Relaxed structures from a DFT study of CCCC adsorbed on Rh(111)

They can include metastable forms and reference structures, such as a clean host or a free molecule. Learned potentials proposed many of the starting structures, and made any amorphous part.

A slab (C4Rh64), relaxed in rev-vdW-DF2 with the first 32 atoms held:
68
Lattice="10.7803 0 0 -5.3901 9.336 0 0 0 22.5" pbc="T T F"
Rh 0 1.556 6
Rh 2.695 1.556 6
Rh 5.39 1.556 6
Rh 8.085 1.556 6
Rh -1.347 3.89 6
Rh 1.347 3.89 6
Rh 4.043 3.89 6
Rh 6.738 3.89 6
Rh -2.695 6.224 6
Rh 0 6.224 6
Rh 2.695 6.224 6
Rh 5.39 6.224 6
Rh -4.043 8.558 6
Rh -1.348 8.558 6
Rh 1.348 8.558 6
Rh 4.043 8.558 6
Rh 1.347 0.778 8.2
Rh 4.043 0.778 8.2
Rh 6.738 0.778 8.2
Rh 9.433 0.778 8.2
Rh 0 3.112 8.2
Rh 2.695 3.112 8.2
Rh 5.39 3.112 8.2
Rh 8.085 3.112 8.2
Rh -1.347 5.446 8.2
Rh 1.347 5.446 8.2
Rh 4.043 5.446 8.2
Rh 6.738 5.446 8.2
Rh -2.695 7.78 8.2
Rh 0 7.78 8.2
Rh 2.695 7.78 8.2
Rh 5.39 7.78 8.2
Rh 1.341 6.999 10.339
Rh -0.007 0.015 10.369
Rh 2.689 0.014 10.358
Rh 8.084 0.001 10.352
Rh 4.045 2.336 10.355
Rh 6.754 2.317 10.389
Rh 9.422 2.326 10.392
Rh 1.335 2.367 10.4
Rh -0.009 4.674 10.385
Rh 2.688 4.676 10.371
Rh 5.39 4.665 10.367
Rh 8.086 4.661 10.368
Rh -4.043 7.013 10.355
Rh -1.351 7.003 10.358
Rh 4.041 7.013 10.36
Rh 0.002 9.331 10.363
Rh 0.035 1.592 12.536
Rh 2.692 1.575 12.531
Rh 5.342 1.568 12.526
Rh -1.407 3.854 12.546
Rh 4.082 3.864 12.534
Rh 6.739 3.871 12.537
Rh -2.704 6.219 12.528
Rh 2.785 6.201 12.545
Rh 5.436 6.205 12.52
Rh -4.024 8.566 12.535
Rh -1.388 8.563 12.518
Rh 1.249 8.577 12.537
Rh -0.078 6.221 12.623
Rh 4.135 8.528 12.596
Rh 8.083 1.526 12.736
Rh 1.342 3.893 12.731
C 1.307 5.518 13.925
C 2.746 9.195 13.885
C 1.803 6.717 14.338
C 2.27 7.976 14.294

A slab (C4Rh64), relaxed in rev-vdW-DF2 with the first 32 atoms held:
68
Lattice="10.7803 0 0 -5.3901 9.336 0 0 0 22.5" pbc="T T F"
Rh 0 1.556 6
Rh 2.695 1.556 6
Rh 5.39 1.556 6
Rh 8.085 1.556 6
Rh -1.347 3.89 6
Rh 1.347 3.89 6
Rh 4.043 3.89 6
Rh 6.738 3.89 6
Rh -2.695 6.224 6
Rh 0 6.224 6
Rh 2.695 6.224 6
Rh 5.39 6.224 6
Rh -4.043 8.558 6
Rh -1.348 8.558 6
Rh 1.348 8.558 6
Rh 4.043 8.558 6
Rh 1.347 0.778 8.2
Rh 4.043 0.778 8.2
Rh 6.738 0.778 8.2
Rh 9.433 0.778 8.2
Rh 0 3.112 8.2
Rh 2.695 3.112 8.2
Rh 5.39 3.112 8.2
Rh 8.085 3.112 8.2
Rh -1.347 5.446 8.2
Rh 1.347 5.446 8.2
Rh 4.043 5.446 8.2
Rh 6.738 5.446 8.2
Rh -2.695 7.78 8.2
Rh 0 7.78 8.2
Rh 2.695 7.78 8.2
Rh 5.39 7.78 8.2
Rh -2.692 4.664 10.336
Rh 5.38 0.005 10.357
Rh 8.092 0.033 10.399
Rh -1.348 2.336 10.384
Rh 1.341 2.327 10.367
Rh 4.033 2.332 10.363
Rh 6.737 2.345 10.377
Rh -0.002 4.666 10.357
Rh 2.689 4.678 10.357
Rh 5.388 4.681 10.363
Rh -1.353 6.994 10.367
Rh 1.347 7.015 10.356
Rh 4.045 7.018 10.366
Rh 6.731 7.003 10.351
Rh -2.721 9.315 10.397
Rh 5.393 9.329 10.387
Rh 2.682 1.539 12.533
Rh 5.336 1.536 12.528
Rh 1.343 3.882 12.528
Rh 3.986 3.877 12.523
Rh -2.613 6.228 12.537
Rh 0.026 6.222 12.518
Rh 2.664 6.232 12.533
Rh -1.314 8.56 12.523
Rh 1.334 8.578 12.525
Rh 3.989 8.597 12.543
Rh 0.047 1.512 12.553
Rh -1.279 3.868 12.605
Rh 6.638 3.876 12.554
Rh 5.287 6.205 12.587
Rh 8.089 1.559 12.733
Rh -4.053 8.526 12.731
C 8.11 3.194 13.928
C 6.674 6.862 13.888
C 7.169 5.654 14.311
C 7.602 4.384 14.355

A slab (C4Rh64), relaxed in rev-vdW-DF2 with the first 32 atoms held:
68
Lattice="10.7803 0 0 -5.3901 9.336 0 0 0 22.5" pbc="T T F"
Rh 0 1.556 6
Rh 2.695 1.556 6
Rh 5.39 1.556 6
Rh 8.085 1.556 6
Rh -1.347 3.89 6
Rh 1.347 3.89 6
Rh 4.043 3.89 6
Rh 6.738 3.89 6
Rh -2.695 6.224 6
Rh 0 6.224 6
Rh 2.695 6.224 6
Rh 5.39 6.224 6
Rh -4.043 8.558 6
Rh -1.348 8.558 6
Rh 1.348 8.558 6
Rh 4.043 8.558 6
Rh 1.347 0.778 8.2
Rh 4.043 0.778 8.2
Rh 6.738 0.778 8.2
Rh 9.433 0.778 8.2
Rh 0 3.112 8.2
Rh 2.695 3.112 8.2
Rh 5.39 3.112 8.2
Rh 8.085 3.112 8.2
Rh -1.347 5.446 8.2
Rh 1.347 5.446 8.2
Rh 4.043 5.446 8.2
Rh 6.738 5.446 8.2
Rh -2.695 7.78 8.2
Rh 0 7.78 8.2
Rh 2.695 7.78 8.2
Rh 5.39 7.78 8.2
Rh -5.387 9.332 10.336
Rh 5.384 0.01 10.357
Rh 8.083 0.013 10.364
Rh 1.343 2.326 10.367
Rh 4.043 2.348 10.356
Rh 6.74 2.35 10.366
Rh 9.426 2.335 10.351
Rh -0.026 4.647 10.398
Rh -2.692 4.661 10.388
Rh 2.686 4.674 10.357
Rh 5.397 4.701 10.4
Rh -4.043 7.005 10.384
Rh -1.353 6.996 10.367
Rh 1.338 7 10.363
Rh 4.042 7.013 10.377
Rh -2.696 9.334 10.358
Rh 0.082 1.561 12.536
Rh 2.721 1.554 12.518
Rh 5.359 1.564 12.532
Rh 1.381 3.892 12.523
Rh 4.03 3.91 12.526
Rh 6.684 3.929 12.543
Rh -0.013 6.207 12.533
Rh 2.642 6.205 12.528
Rh 1.29 8.545 12.523
Rh -1.352 8.55 12.528
Rh 7.982 1.537 12.587
Rh -2.647 6.18 12.553
Rh -3.974 8.536 12.605
Rh 3.943 8.544 12.555
Rh -1.358 3.857 12.732
Rh 5.395 6.226 12.733
C 9.37 2.191 13.889
C 5.415 7.859 13.928
C 9.865 0.982 14.307
C 4.908 9.048 14.357

A slab (C4Rh64), relaxed in rev-vdW-DF2 with the first 32 atoms held:
68
Lattice="10.7803 0 0 -5.3901 9.336 0 0 0 22.5" pbc="T T F"
Rh 0 1.556 6
Rh 2.695 1.556 6
Rh 5.39 1.556 6
Rh 8.085 1.556 6
Rh -1.347 3.89 6
Rh 1.347 3.89 6
Rh 4.043 3.89 6
Rh 6.738 3.89 6
Rh -2.695 6.224 6
Rh 0 6.224 6
Rh 2.695 6.224 6
Rh 5.39 6.224 6
Rh -4.043 8.558 6
Rh -1.348 8.558 6
Rh 1.348 8.558 6
Rh 4.043 8.558 6
Rh 1.347 0.778 8.2
Rh 4.043 0.778 8.2
Rh 6.738 0.778 8.2
Rh 9.433 0.778 8.2
Rh 0 3.112 8.2
Rh 2.695 3.112 8.2
Rh 5.39 3.112 8.2
Rh 8.085 3.112 8.2
Rh -1.347 5.446 8.2
Rh 1.347 5.446 8.2
Rh 4.043 5.446 8.2
Rh 6.738 5.446 8.2
Rh -2.695 7.78 8.2
Rh 0 7.78 8.2
Rh 2.695 7.78 8.2
Rh 5.39 7.78 8.2
Rh 10.769 0 10.367
Rh -1.352 2.342 10.374
Rh 1.342 2.336 10.366
Rh 4.035 2.338 10.362
Rh 6.734 2.344 10.355
Rh -2.69 4.673 10.37
Rh -0.004 4.67 10.368
Rh 2.69 4.672 10.366
Rh 5.396 4.685 10.381
Rh -1.35 6.994 10.37
Rh 1.337 7.001 10.374
Rh 4.036 7.011 10.366
Rh 6.731 7.006 10.364
Rh -2.707 9.321 10.382
Rh -0.012 9.333 10.356
Rh 2.699 9.333 10.361
Rh -0.016 1.569 12.541
Rh 2.692 1.557 12.533
Rh 5.385 1.558 12.518
Rh 8.069 1.574 12.524
Rh 6.704 3.842 12.522
Rh 1.395 3.862 12.542
Rh 4.039 3.891 12.533
Rh 2.675 6.23 12.54
Rh -1.324 8.61 12.523
Rh 1.323 8.561 12.524
Rh 3.981 8.593 12.535
Rh -1.308 3.843 12.647
Rh -2.716 6.236 12.589
Rh 0.058 6.212 12.649
Rh 5.306 6.214 12.625
Rh -4.077 8.634 12.626
C -1.171 5.341 13.946
C 6.49 7.142 13.91
C -2.178 5.918 14.665
C -3.303 6.568 14.667

A slab (C4Rh64), relaxed in rev-vdW-DF2 with the first 32 atoms held:
68
Lattice="10.7803 0 0 -5.3901 9.336 0 0 0 22.5" pbc="T T F"
Rh 0 1.556 6
Rh 2.695 1.556 6
Rh 5.39 1.556 6
Rh 8.085 1.556 6
Rh -1.347 3.89 6
Rh 1.347 3.89 6
Rh 4.043 3.89 6
Rh 6.738 3.89 6
Rh -2.695 6.224 6
Rh 0 6.224 6
Rh 2.695 6.224 6
Rh 5.39 6.224 6
Rh -4.043 8.558 6
Rh -1.348 8.558 6
Rh 1.348 8.558 6
Rh 4.043 8.558 6
Rh 1.347 0.778 8.2
Rh 4.043 0.778 8.2
Rh 6.738 0.778 8.2
Rh 9.433 0.778 8.2
Rh 0 3.112 8.2
Rh 2.695 3.112 8.2
Rh 5.39 3.112 8.2
Rh 8.085 3.112 8.2
Rh -1.347 5.446 8.2
Rh 1.347 5.446 8.2
Rh 4.043 5.446 8.2
Rh 6.738 5.446 8.2
Rh -2.695 7.78 8.2
Rh 0 7.78 8.2
Rh 2.695 7.78 8.2
Rh 5.39 7.78 8.2
Rh 5.385 4.678 10.335
Rh 8.08 0.016 10.388
Rh 10.768 0.003 10.365
Rh 1.336 2.335 10.368
Rh 4.048 2.33 10.364
Rh 6.73 2.335 10.35
Rh 9.402 2.325 10.388
Rh -0.006 4.663 10.358
Rh 2.703 4.668 10.37
Rh 8.075 4.668 10.366
Rh -1.339 7.001 10.356
Rh 1.375 6.995 10.4
Rh 4.042 7.007 10.388
Rh 6.735 7.005 10.361
Rh -2.695 9.332 10.353
Rh 0.014 9.333 10.373
Rh 2.643 1.527 12.519
Rh -0.027 1.562 12.542
Rh 3.972 3.825 12.543
Rh -1.333 3.917 12.521
Rh 1.293 3.875 12.529
Rh 6.782 3.968 12.538
Rh 0.005 6.216 12.534
Rh -2.687 6.256 12.518
Rh -1.361 8.54 12.528
Rh 1.351 8.509 12.543
Rh -4.058 8.566 12.521
Rh 5.307 1.493 12.594
Rh 5.406 6.296 12.613
Rh 4.02 8.629 12.552
Rh 8.047 1.576 12.73
Rh 2.685 6.232 12.737
C 6.579 2.363 13.89
C 4.111 5.443 13.929
C 5.77 3.391 14.303
C 4.895 4.41 14.347
